Relaxed point defects in AgMg2AlTe4 (I-42m)

Each is one defect in a periodic cell, named by the atoms that it adds and removes. Nearby atoms may have rearranged, and its site needn't be the most stable one. Unless it was free, the lattice is the bulk crystal's, which may come from another functional.

Si in place of one Al atom (Ag6Al5Mg12SiTe24, charge -1), relaxed in r2SCAN+rVV10:
48
Lattice="3.2011 -9.6032 -6.2068 3.2011 9.6032 -6.2068 9.6032 -3.2011 6.2068" pbc="T T T"
Mg 9.579 -0.059 -9.301
Mg 6.39 3.192 -9.321
Mg 6.226 -3.141 -9.23
Te 7.899 1.487 -7.75
Te 7.87 -4.857 -7.707
Te 11.301 -1.556 -7.73
Te 4.866 4.889 -7.744
Te 5.018 -1.387 -7.617
Al 6.371 -6.398 -6.208
Ag 9.595 -3.201 -6.236
Al 12.814 -0.039 -6.197
Al 6.373 6.399 -6.208
Si 7.482 1.099 -5.16
Te 4.875 1.518 -4.759
Te 7.876 -7.945 -4.696
Te 4.824 -4.867 -4.744
Te 11.247 -4.893 -4.722
Te 14.298 -1.568 -4.681
Te 7.919 -1.501 -4.746
Te 11.27 1.487 -4.729
Te 7.903 4.847 -4.746
Te 4.837 7.87 -4.688
Mg 6.375 -3.173 -3.157
Mg 9.586 -6.428 -3.113
Mg 9.595 -0.065 -3.077
Mg 3.223 -0.013 -3.143
Mg 6.322 3.192 -3.095
Mg 9.587 6.343 -3.128
Mg 12.871 -3.374 -3.024
Te 11.108 -8.098 -1.496
Te 8.093 -4.682 -1.547
Te 4.71 -1.687 -1.498
Te 11.174 -1.709 -1.5
Te 1.673 1.644 -1.515
Te 8.032 1.647 -1.477
Te 11.1 4.683 -1.499
Ag 12.88 -6.314 -0.227
Ag 6.422 -6.418 -0.133
Al 9.632 -3.201 -0.01
Ag 6.375 -0.019 0.036
Ag 12.806 0.032 -0.019
Al 9.561 3.164 0.011
Ag 12.787 6.378 0.007
Te 11.138 -4.758 1.466
Te 8.072 -1.717 1.502
Te 11.097 1.647 1.495
Mg 9.581 -6.404 3.063
Mg 9.581 -0.023 3.112

Si in place of one Al atom (Ag6Al5Mg12SiTe24, charge -3, atomic moments summing to 0.7 μB), loosely relaxed in r2SCAN+rVV10:
48
Lattice="3.2011 -9.6032 -6.2068 3.2011 9.6032 -6.2068 9.6032 -3.2011 6.2068" pbc="T T T"
Ag 6.381 -0.015 -12.278
Mg 9.473 0.138 -9.22
Mg 6.366 -3.149 -9.119
Te 8.007 -5.064 -7.862
Te 11.334 -1.475 -7.814
Te 4.965 4.966 -7.837
Te 4.99 -1.413 -7.595
Te 7.782 1.419 -7.555
Ag 9.873 -3.499 -6.543
Al 6.455 -6.371 -6.211
Al 12.788 -0.015 -6.171
Te 8.229 -1.948 -4.932
Te 4.414 1.796 -4.888
Te 7.931 -7.918 -4.666
Te 4.903 -4.836 -4.749
Si 6.771 0.381 -4.744
Te 11.227 1.51 -4.714
Te 7.907 4.825 -4.722
Te 11.344 -4.839 -4.629
Te 14.306 -1.49 -4.626
Te 4.901 7.885 -4.637
Mg 9.207 0.054 -3.322
Mg 6.443 2.805 -3.319
Mg 6.503 -3.101 -3.209
Mg 3.237 0.094 -3.158
Mg 3.39 -6.472 -3.068
Mg 9.603 -6.359 -3.084
Mg 9.594 6.33 -3.12
Mg 12.875 -3.229 -2.918
Te 10.97 -1.575 -1.666
Te 11.11 -8.093 -1.487
Te 8.071 -4.689 -1.478
Te 4.763 -1.635 -1.54
Te 11.142 4.719 -1.454
Te 1.66 1.64 -1.403
Te 8.132 1.726 -1.363
Ag 12.573 0.279 -0.355
Ag 6.358 -6.456 -0.171
Ag 12.861 -6.33 -0.176
Al 3.231 -3.172 0.006
Al 9.646 -3.137 -0.045
Ag 6.425 0.009 0.035
Al 9.642 3.213 0.141
Te 11.128 -4.7 1.467
Te 8.103 -1.697 1.539
Te 11.181 1.699 1.58
Mg 9.572 -6.381 3.045
Mg 9.646 -0.012 3.148

Si in place of one Al atom (Ag6Al5Mg12SiTe24, charge -2, atomic moments summing to 0.4 μB), relaxed in r2SCAN+rVV10:
48
Lattice="3.2011 -9.6032 -6.2068 3.2011 9.6032 -6.2068 9.6032 -3.2011 6.2068" pbc="T T T"
Mg 6.275 -3.143 -9.173
Te 7.928 -4.938 -7.77
Te 7.95 1.553 -7.813
Te 4.898 4.906 -7.768
Te 11.288 -1.538 -7.743
Te 5.024 -1.366 -7.612
Ag 9.631 -3.288 -6.291
Al 6.401 -6.383 -6.21
Al 12.803 -0.03 -6.2
Al 6.391 6.407 -6.199
Ag 15.948 -3.265 -6.131
Si 7.272 0.91 -5.21
Te 4.851 -4.828 -4.775
Te 7.954 -1.673 -4.76
Te 7.935 -7.922 -4.723
Te 11.281 -4.861 -4.686
Te 14.284 -1.539 -4.667
Te 11.271 1.491 -4.726
Te 4.674 1.555 -4.734
Te 7.911 4.854 -4.736
Te 4.86 7.867 -4.664
Mg 3.242 -6.398 -3.153
Mg 9.467 -0.019 -3.182
Mg 6.386 3.049 -3.19
Mg 6.388 -9.594 -3.12
Mg 9.594 -6.39 -3.105
Mg 6.41 -3.206 -3.125
Mg 3.155 0.02 -3.09
Mg 9.587 6.345 -3.112
Mg 12.867 -3.318 -2.981
Te 11.109 -8.097 -1.508
Te 8.101 -4.697 -1.491
Te 4.716 -1.679 -1.509
Te 11.112 -1.643 -1.55
Te 11.096 4.673 -1.481
Te 1.624 1.638 -1.418
Te 8.08 1.669 -1.438
Ag 12.872 -6.302 -0.246
Ag 6.414 -6.425 -0.1
Ag 12.764 0.083 -0.096
Al 9.654 -3.17 -0.015
Ag 6.41 -0.028 0.01
Al 9.578 3.161 0.087
Te 11.133 -4.749 1.471
Te 8.089 -1.713 1.522
Te 11.146 1.66 1.539
Mg 9.575 -6.402 3.065
Mg 9.618 -0.024 3.125

Si in place of one Al atom (Ag16Al15Mg32SiTe64, charge +1), relaxed in r2SCAN+rVV10:
128
Lattice="0 -12.8043 -12.4136 -12.8043 0 -12.4136 12.8043 0 -12.4136" pbc="T T T"
Te 1.482 -11.327 -32.482
Te -1.49 -11.325 -29.593
Te 4.884 -11.283 -29.555
Te 1.515 -7.923 -29.55
Mg 3.22 -12.764 -27.927
Mg 0.039 -9.599 -27.927
Mg -3.197 -6.396 -27.925
Te -4.713 -11.127 -26.345
Te 1.668 -11.141 -26.321
Te 8.077 -11.136 -26.327
Te -1.679 -8.104 -26.346
Te 4.724 -8.083 -26.329
Te 1.672 -4.731 -26.327
Ag -6.404 -12.792 -24.818
Al -3.194 -9.615 -24.826
Al 3.206 -9.603 -24.825
Ag -6.403 -6.402 -24.819
Ag -0.014 -6.408 -24.824
Ag 6.402 -6.406 -24.82
Te -8.098 -11.124 -23.308
Te -1.678 -11.131 -23.325
Te 4.725 -11.134 -23.33
Te 11.132 -11.136 -23.335
Te -4.721 -8.083 -23.344
Te 1.673 -8.084 -23.332
Te 8.082 -8.085 -23.328
Te -1.68 -4.714 -23.314
Te 4.723 -4.725 -23.327
Te 1.675 -1.676 -23.337
Mg 9.589 -12.769 -21.733
Mg -6.389 -9.605 -21.73
Mg 0.002 -9.613 -21.721
Mg 6.397 -9.602 -21.726
Mg 12.762 -9.59 -21.729
Mg -3.2 -6.415 -21.728
Mg 3.209 -6.416 -21.727
Mg 9.598 -6.401 -21.724
Mg 0.047 -3.225 -21.735
Mg 6.41 -3.211 -21.723
Mg 3.22 -0.047 -21.729
Te -4.872 -11.279 -20.124
Te 1.522 -11.285 -20.117
Te 7.918 -11.289 -20.109
Te -7.93 -7.93 -20.137
Te -1.526 -7.937 -20.124
Te 4.876 -7.936 -20.11
Te 11.278 -7.926 -20.103
Te -4.872 -4.874 -20.131
Te 1.525 -4.894 -20.108
Te 7.93 -4.88 -20.108
Te -1.481 -1.492 -20.074
Te 4.886 -1.527 -20.104
Ag -9.599 -9.59 -18.603
Ag -3.197 -9.609 -18.612
Ag 3.194 -9.611 -18.613
Ag 9.585 -9.598 -18.631
Al -6.402 -6.403 -18.627
Al 0.001 -6.435 -18.622
Al 6.401 -6.406 -18.623
Ag -3.201 -3.208 -18.592
Ag 3.211 -3.219 -18.632
Si -0.001 -0.009 -18.62
Te 1.489 -1.492 -17.175
Te -1.521 -11.285 -17.125
Te 4.872 -11.283 -17.12
Te -4.879 -7.929 -17.133
Te 1.525 -7.935 -17.117
Te 7.925 -7.931 -17.106
Te -7.931 -4.883 -17.135
Te -1.519 -4.893 -17.133
Te 4.877 -4.881 -17.107
Te 11.277 -4.874 -17.117
Te -4.893 -1.527 -17.139
Te 7.931 -1.525 -17.116
Mg -6.397 -9.601 -15.518
Mg -0.003 -9.613 -15.52
Mg 6.386 -9.608 -15.512
Mg -9.6 -6.402 -15.519
Mg -3.208 -6.414 -15.515
Mg 3.195 -6.414 -15.51
Mg -6.414 -3.213 -15.518
Mg -0.046 -3.216 -15.51
Mg 6.414 -3.201 -15.513
Mg -3.226 -0.047 -15.514
Te 1.674 -11.133 -13.916
Te -1.671 -8.081 -13.911
Te 4.721 -8.082 -13.898
Te -4.725 -4.727 -13.916
Te 1.675 -4.71 -13.93
Te 8.082 -4.727 -13.901
Te -8.077 -1.673 -13.913
Te -1.677 -1.672 -13.906
Te 4.709 -1.682 -13.933
Te 11.131 -1.677 -13.916
Al -3.207 -9.603 -12.423
Al 3.191 -9.613 -12.419
Ag 0.012 -6.404 -12.405
Al -9.598 -3.21 -12.425
Al -3.209 -3.21 -12.407
Al 3.191 -3.194 -12.414
Al 9.612 -3.197 -12.422
Ag -0.005 -0.005 -12.39
Ag 6.401 -0.016 -12.407
Te 1.68 -8.099 -10.896
Te -1.675 -4.728 -10.915
Te 4.719 -4.722 -10.93
Te -4.727 -1.676 -10.914
Te 1.674 -1.679 -10.912
Te 8.098 -1.684 -10.9
Mg 3.198 -6.391 -9.316
Mg -0.004 -3.198 -9.306
Mg 6.392 -3.203 -9.316
Mg -3.196 -0.004 -9.306
Mg 3.193 -0.001 -9.309
Te 1.522 -4.877 -7.709
Te -1.525 -1.527 -7.703
Te 4.868 -1.531 -7.713
Al -0.005 -6.379 -6.207
Ag -3.198 -3.197 -6.198
Ag 3.193 -3.2 -6.202
Al -6.375 -0.001 -6.208
Al -0.002 -0.004 -6.209
Al 6.371 -0.004 -6.213
Te 1.521 -1.525 -4.712
Mg 0.002 -3.197 -3.107
Mg -3.194 0 -3.106
Mg 3.194 -0.005 -3.108
Ag 0 -0.003 -0.006

Si in place of one Al atom (Ag16Al15Mg32SiTe64, atomic moments summing to 0.6 μB), relaxed in r2SCAN+rVV10:
128
Lattice="0 -12.8043 -12.4136 -12.8043 0 -12.4136 12.8043 0 -12.4136" pbc="T T T"
Te 1.559 -11.241 -32.547
Te -1.548 -11.26 -29.523
Te 4.88 -11.284 -29.538
Te 1.516 -7.921 -29.534
Mg -0.002 -9.598 -27.924
Mg -3.198 -6.399 -27.927
Te -4.728 -11.126 -26.32
Te 1.675 -11.134 -26.335
Te 8.079 -11.129 -26.327
Te -1.679 -8.076 -26.32
Te 4.724 -8.081 -26.329
Te 1.677 -4.726 -26.326
Al -3.202 -9.602 -24.826
Al 3.199 -9.608 -24.838
Ag -6.402 -6.403 -24.818
Ag 0.001 -6.402 -24.819
Ag 6.401 -6.403 -24.823
Ag 0.001 0.001 -24.82
Te -8.077 -11.124 -23.334
Te -1.678 -11.127 -23.33
Te 4.72 -11.127 -23.333
Te 11.127 -11.126 -23.328
Te -4.723 -8.08 -23.326
Te 1.68 -8.087 -23.335
Te 8.081 -8.081 -23.333
Te -1.677 -4.726 -23.331
Te 4.723 -4.724 -23.332
Te 1.678 -1.676 -23.327
Mg -9.597 -12.801 -21.731
Mg -6.403 -9.603 -21.723
Mg 0 -9.604 -21.726
Mg 6.402 -9.605 -21.73
Mg -3.2 -6.402 -21.724
Mg 3.201 -6.407 -21.73
Mg 0.002 -3.205 -21.726
Te -4.877 -11.278 -20.12
Te 1.524 -11.281 -20.121
Te 7.924 -11.281 -20.123
Te -7.924 -7.924 -20.121
Te -1.525 -7.929 -20.12
Te 4.879 -7.929 -20.122
Te 11.282 -7.922 -20.124
Te -4.882 -4.882 -20.123
Te 1.525 -4.884 -20.123
Te 7.927 -4.877 -20.122
Te -1.555 -1.557 -20.125
Te 4.882 -1.523 -20.124
Ag -9.593 -9.586 -18.604
Ag -3.202 -9.602 -18.612
Ag 3.2 -9.603 -18.615
Ag 9.59 -9.588 -18.622
Al -6.403 -6.403 -18.625
Al 0 -6.405 -18.624
Al 6.403 -6.403 -18.627
Ag -9.602 -3.201 -18.613
Ag -3.218 -3.216 -18.607
Ag 3.218 -3.216 -18.622
Ag 9.604 -3.199 -18.615
Si 0.005 0 -18.631
Te -1.522 -11.282 -17.123
Te 4.88 -11.281 -17.125
Te -4.882 -7.925 -17.123
Te 1.522 -7.926 -17.123
Te 7.921 -7.92 -17.116
Te -7.925 -4.882 -17.123
Te -1.522 -4.884 -17.124
Te 4.886 -4.885 -17.116
Te 11.281 -4.878 -17.124
Te 1.548 -1.552 -17.104
Te -4.884 -1.521 -17.124
Te 7.924 -1.522 -17.124
Mg -6.403 -9.605 -15.519
Mg 0 -9.604 -15.517
Mg 6.399 -9.606 -15.515
Mg -9.604 -6.403 -15.518
Mg -3.202 -6.404 -15.519
Mg 3.199 -6.405 -15.515
Mg -6.404 -3.202 -15.519
Mg -0.002 -3.212 -15.509
Mg 6.407 -3.2 -15.513
Mg -3.211 -0.001 -15.512
Mg 3.212 -0.005 -15.512
Te 1.678 -11.127 -13.913
Te -1.678 -8.08 -13.913
Te 4.726 -8.079 -13.911
Te -4.725 -4.726 -13.915
Te 1.679 -4.73 -13.906
Te 8.082 -4.725 -13.908
Te -8.08 -1.678 -13.913
Te -1.674 -1.674 -13.918
Te 4.731 -1.68 -13.905
Te 11.129 -1.676 -13.912
Al -3.2 -9.605 -12.417
Al 3.201 -9.603 -12.417
Ag -0.002 -6.403 -12.406
Al -9.605 -3.2 -12.415
Al -3.2 -3.199 -12.423
Al 3.203 -3.203 -12.412
Al 9.607 -3.2 -12.414
Ag -6.404 -0.002 -12.406
Ag 0 0 -12.407
Ag 6.404 0.001 -12.404
Te 1.681 -8.075 -10.921
Te -1.68 -4.72 -10.921
Te 4.725 -4.724 -10.913
Te -4.72 -1.678 -10.92
Te 1.678 -1.679 -10.917
Te 8.081 -1.68 -10.917
Mg 0.001 -9.595 -9.319
Mg -3.201 -6.4 -9.316
Mg 3.202 -6.402 -9.31
Mg -6.4 -3.201 -9.316
Mg 0.001 -3.202 -9.312
Mg 6.404 -3.201 -9.31
Mg -3.201 0.001 -9.311
Mg 3.201 -0.002 -9.312
Mg 9.602 -0.002 -9.313
Te 1.526 -4.877 -7.706
Te -1.523 -1.524 -7.708
Te 4.878 -1.525 -7.707
Al -0.001 -6.399 -6.21
Al -6.4 0.001 -6.211
Al 0 0 -6.21
Al 6.4 0.001 -6.212
Te 1.522 -1.523 -4.709
Mg 0 -3.201 -3.103
Mg -3.2 -0.001 -3.104
Mg 3.201 0 -3.105

Si in place of one Al atom (Ag6Al5Mg12SiTe24, charge -1), relaxed in HSE06:
48
Lattice="3.2011 -9.6032 -6.2068 3.2011 9.6032 -6.2068 9.6032 -3.2011 6.2068" pbc="T T T"
Mg 9.576 -0.054 -9.294
Mg 6.393 3.188 -9.315
Mg 6.227 -3.141 -9.228
Te 7.862 -4.864 -7.704
Te 11.305 -1.546 -7.722
Te 7.885 1.472 -7.728
Te 4.879 4.899 -7.738
Te 5.025 -1.379 -7.617
Al 6.375 -6.399 -6.205
Ag 9.585 -3.196 -6.236
Al 12.812 -0.033 -6.19
Al 6.38 6.399 -6.198
Si 7.478 1.095 -5.154
Te 4.898 1.505 -4.76
Te 7.87 -7.941 -4.694
Te 4.833 -4.876 -4.742
Te 11.249 -4.895 -4.728
Te 14.293 -1.561 -4.681
Te 7.9 -1.478 -4.75
Te 11.257 1.482 -4.73
Te 7.895 4.835 -4.745
Te 4.843 7.868 -4.687
Mg 6.374 -3.172 -3.158
Mg 9.587 -6.427 -3.116
Mg 9.592 -0.068 -3.078
Mg 3.226 -0.013 -3.146
Mg 6.321 3.19 -3.092
Mg 9.584 6.344 -3.13
Mg 12.871 -3.374 -3.026
Te 8.101 -4.673 -1.552
Te 11.101 -8.106 -1.499
Te 4.704 -1.694 -1.498
Te 11.17 -1.717 -1.498
Te 1.684 1.654 -1.514
Te 8.041 1.654 -1.492
Te 11.092 4.673 -1.498
Ag 12.885 -6.315 -0.229
Ag 6.425 -6.413 -0.147
Al 9.631 -3.2 -0.011
Ag 6.377 -0.014 0.03
Ag 12.812 0.025 -0.024
Al 9.557 3.16 0.013
Ag 12.79 6.38 0.003
Te 11.132 -4.751 1.463
Te 8.078 -1.72 1.499
Te 11.098 1.651 1.49
Mg 9.58 -6.408 3.061
Mg 9.585 -0.02 3.108

Si in place of one Al atom (Ag6Al5Mg12SiTe24, charge -3, atomic moments summing to 0.7 μB), relaxed in HSE06:
48
Lattice="3.2011 -9.6032 -6.2068 3.2011 9.6032 -6.2068 9.6032 -3.2011 6.2068" pbc="T T T"
Ag 6.38 -0.015 -12.283
Mg 9.482 0.142 -9.23
Mg 6.36 -3.143 -9.126
Te 7.991 -5.061 -7.862
Te 11.334 -1.471 -7.81
Te 4.973 4.969 -7.832
Te 5.009 -1.396 -7.587
Te 7.781 1.413 -7.582
Ag 9.853 -3.486 -6.54
Al 6.456 -6.366 -6.208
Al 12.788 -0.016 -6.173
Te 8.21 -1.937 -4.917
Te 4.424 1.782 -4.871
Te 4.91 -4.836 -4.751
Te 7.931 -7.912 -4.677
Si 6.757 0.369 -4.724
Te 11.233 1.5 -4.714
Te 7.9 4.833 -4.725
Te 11.341 -4.841 -4.64
Te 14.296 -1.487 -4.627
Te 4.91 7.881 -4.642
Mg 9.212 0.046 -3.315
Mg 6.44 2.81 -3.315
Mg 6.505 -3.108 -3.202
Mg 3.234 0.095 -3.152
Mg 3.39 -6.469 -3.076
Mg 9.601 -6.355 -3.088
Mg 9.593 6.336 -3.122
Mg 12.876 -3.238 -2.918
Te 10.975 -1.588 -1.653
Te 11.101 -8.099 -1.492
Te 8.08 -4.686 -1.469
Te 4.758 -1.643 -1.543
Te 11.131 4.71 -1.455
Te 1.67 1.653 -1.398
Te 8.14 1.732 -1.369
Ag 12.591 0.267 -0.348
Ag 6.352 -6.464 -0.177
Ag 12.865 -6.322 -0.182
Al 3.235 -3.169 0.003
Al 9.648 -3.14 -0.038
Ag 6.427 0.009 0.023
Al 9.639 3.209 0.143
Te 11.123 -4.695 1.472
Te 8.108 -1.699 1.536
Te 11.179 1.696 1.574
Mg 9.574 -6.383 3.046
Mg 9.649 -0.013 3.148

Si in place of one Al atom (Ag6Al5Mg12SiTe24, charge -2, atomic moments summing to 0.4 μB), relaxed in HSE06:
48
Lattice="3.2011 -9.6032 -6.2068 3.2011 9.6032 -6.2068 9.6032 -3.2011 6.2068" pbc="T T T"
Mg 6.276 -3.138 -9.173
Te 7.925 -4.939 -7.774
Te 7.947 1.546 -7.83
Te 4.909 4.906 -7.761
Te 11.292 -1.526 -7.741
Te 5.035 -1.355 -7.607
Ag 9.622 -3.278 -6.292
Al 6.41 -6.379 -6.213
Al 12.799 -0.028 -6.196
Al 6.395 6.404 -6.196
Ag 15.954 -3.26 -6.128
Si 7.249 0.89 -5.227
Te 4.865 -4.829 -4.785
Te 7.938 -7.914 -4.733
Te 11.284 -4.863 -4.69
Te 7.945 -1.666 -4.74
Te 14.274 -1.535 -4.668
Te 4.678 1.544 -4.713
Te 11.269 1.487 -4.724
Te 7.904 4.849 -4.734
Te 4.87 7.861 -4.666
Mg 3.251 -6.398 -3.163
Mg 9.462 -0.014 -3.181
Mg 6.392 3.037 -3.19
Mg 6.393 -9.584 -3.13
Mg 9.595 -6.391 -3.107
Mg 6.41 -3.213 -3.117
Mg 3.148 0.018 -3.082
Mg 9.584 6.349 -3.113
Mg 12.868 -3.318 -2.978
Te 11.099 -8.103 -1.506
Te 8.109 -4.701 -1.483
Te 4.708 -1.686 -1.509
Te 11.102 -1.654 -1.549
Te 11.092 4.671 -1.479
Te 1.631 1.654 -1.415
Te 8.094 1.678 -1.437
Ag 12.877 -6.295 -0.25
Ag 6.403 -6.436 -0.105
Ag 12.767 0.07 -0.092
Al 9.648 -3.171 -0.014
Ag 6.412 -0.028 0.002
Al 9.581 3.166 0.088
Te 11.123 -4.742 1.47
Te 8.094 -1.714 1.523
Te 11.141 1.666 1.535
Mg 9.579 -6.406 3.067
Mg 9.617 -0.019 3.126

Li in place of one Mg atom (Ag16Al16LiMg31Te64, charge -1), relaxed in r2SCAN+rVV10:
128
Lattice="0 -12.8043 -12.4136 -12.8043 0 -12.4136 12.8043 0 -12.4136" pbc="T T T"
Mg 3.165 -12.766 -34.107
Te 1.485 -11.246 -32.569
Al 0.043 -12.778 -31.069
Al -6.387 -12.801 -31.042
Ag 3.173 -9.635 -31.046
Te -1.517 -11.296 -29.539
Te 4.881 -11.275 -29.535
Te 1.522 -7.912 -29.54
Mg 0.003 -9.604 -27.956
Mg -3.191 -12.801 -27.94
Te -4.725 -11.134 -26.328
Te 1.677 -11.126 -26.33
Te 8.074 -11.122 -26.33
Te -1.674 -8.083 -26.332
Te 4.726 -8.073 -26.327
Te 1.683 -4.721 -26.328
Ag -6.411 -12.797 -24.812
Ag 12.775 -12.766 -24.8
Al -3.205 -9.603 -24.836
Al 3.207 -9.604 -24.834
Al 9.632 -9.644 -24.798
Ag 0.001 -6.399 -24.825
Ag 6.41 -6.408 -24.811
Te -8.09 -11.123 -23.336
Te -1.681 -11.126 -23.331
Te 4.726 -11.124 -23.324
Te 11.158 -11.082 -23.29
Te -4.725 -8.084 -23.328
Te 1.682 -8.08 -23.332
Te 8.087 -8.083 -23.333
Te -1.678 -4.721 -23.33
Te 4.722 -4.721 -23.336
Te 1.681 -1.667 -23.339
Mg 9.645 -12.772 -21.756
Li -12.803 -9.603 -21.722
Mg -6.425 -9.604 -21.727
Mg 0.001 -9.603 -21.725
Mg 6.426 -9.605 -21.722
Mg -3.205 -6.398 -21.725
Mg 3.208 -6.399 -21.725
Mg 9.639 -6.444 -21.69
Mg -6.402 -3.202 -21.722
Mg 0.001 -3.181 -21.728
Te 11.327 -7.961 -20.156
Te -4.883 -11.279 -20.123
Te 1.526 -11.281 -20.119
Te 7.941 -11.284 -20.112
Te -7.937 -7.925 -20.115
Te -1.525 -7.925 -20.119
Te 4.884 -7.929 -20.12
Te -4.88 -4.88 -20.115
Te 1.524 -4.875 -20.125
Te 7.925 -4.883 -20.134
Te -1.521 -1.522 -20.115
Te 4.881 -1.521 -20.135
Al 12.766 -6.429 -18.655
Ag -3.206 -9.603 -18.61
Ag 3.204 -9.603 -18.608
Ag 9.642 -9.574 -18.634
Al -6.416 -6.406 -18.629
Al 0 -6.397 -18.621
Al 6.414 -6.403 -18.622
Ag -3.195 -3.194 -18.622
Ag 3.204 -3.194 -18.616
Ag 9.602 -3.209 -18.616
Al 6.392 0 -18.624
Te -1.521 -11.28 -17.121
Te 4.887 -11.288 -17.125
Te -4.886 -7.919 -17.124
Te 1.518 -7.924 -17.121
Te 7.928 -7.934 -17.124
Te -7.924 -4.876 -17.121
Te -1.528 -4.88 -17.123
Te 4.881 -4.882 -17.128
Te 11.292 -4.875 -17.118
Te -4.879 -1.526 -17.12
Te 1.516 -1.53 -17.118
Te 7.925 -1.521 -17.129
Mg 3.199 -12.795 -15.512
Mg -6.401 -9.604 -15.517
Mg -0.002 -9.601 -15.495
Mg 6.404 -9.602 -15.519
Mg -9.611 -6.406 -15.528
Mg -3.198 -6.411 -15.509
Mg 3.204 -6.403 -15.51
Mg 9.605 -6.4 -15.526
Mg -6.402 -3.201 -15.518
Mg 0.001 -3.202 -15.517
Mg 6.403 -3.201 -15.518
Mg 3.201 -0.004 -15.525
Mg 9.601 0.001 -15.51
Te 1.689 -11.125 -13.914
Te -1.69 -8.08 -13.909
Te 4.733 -8.085 -13.92
Te -4.729 -4.726 -13.916
Te 1.669 -4.727 -13.912
Te 8.082 -4.726 -13.909
Te -8.076 -1.676 -13.918
Te -1.682 -1.683 -13.912
Te 4.725 -1.677 -13.907
Te 11.136 -1.675 -13.913
Al 3.172 -9.56 -12.389
Ag 0.024 -6.428 -12.384
Ag 6.395 -6.4 -12.404
Al -9.606 -3.189 -12.414
Al -3.2 -3.213 -12.411
Al 3.201 -3.212 -12.416
Al 9.604 -3.19 -12.418
Ag 0 -0.004 -12.41
Ag 6.41 -0.002 -12.401
Te 1.644 -8.12 -10.883
Te -1.684 -4.732 -10.92
Te 4.719 -4.722 -10.901
Te -4.724 -1.679 -10.922
Te 1.679 -1.684 -10.915
Te 8.086 -1.682 -10.902
Mg 3.16 -6.439 -9.344
Mg -6.402 -3.202 -9.314
Mg 0 -3.222 -9.311
Mg -3.207 -0.004 -9.312
Mg 3.205 -0.006 -9.31
Te 1.525 -4.881 -7.702
Te -1.522 -1.526 -7.709
Te 4.883 -1.522 -7.701
Ag 3.197 -3.207 -6.209
Al -0.001 -0.003 -6.206
Te 1.528 -1.522 -4.71
Mg 0 -3.2 -3.103
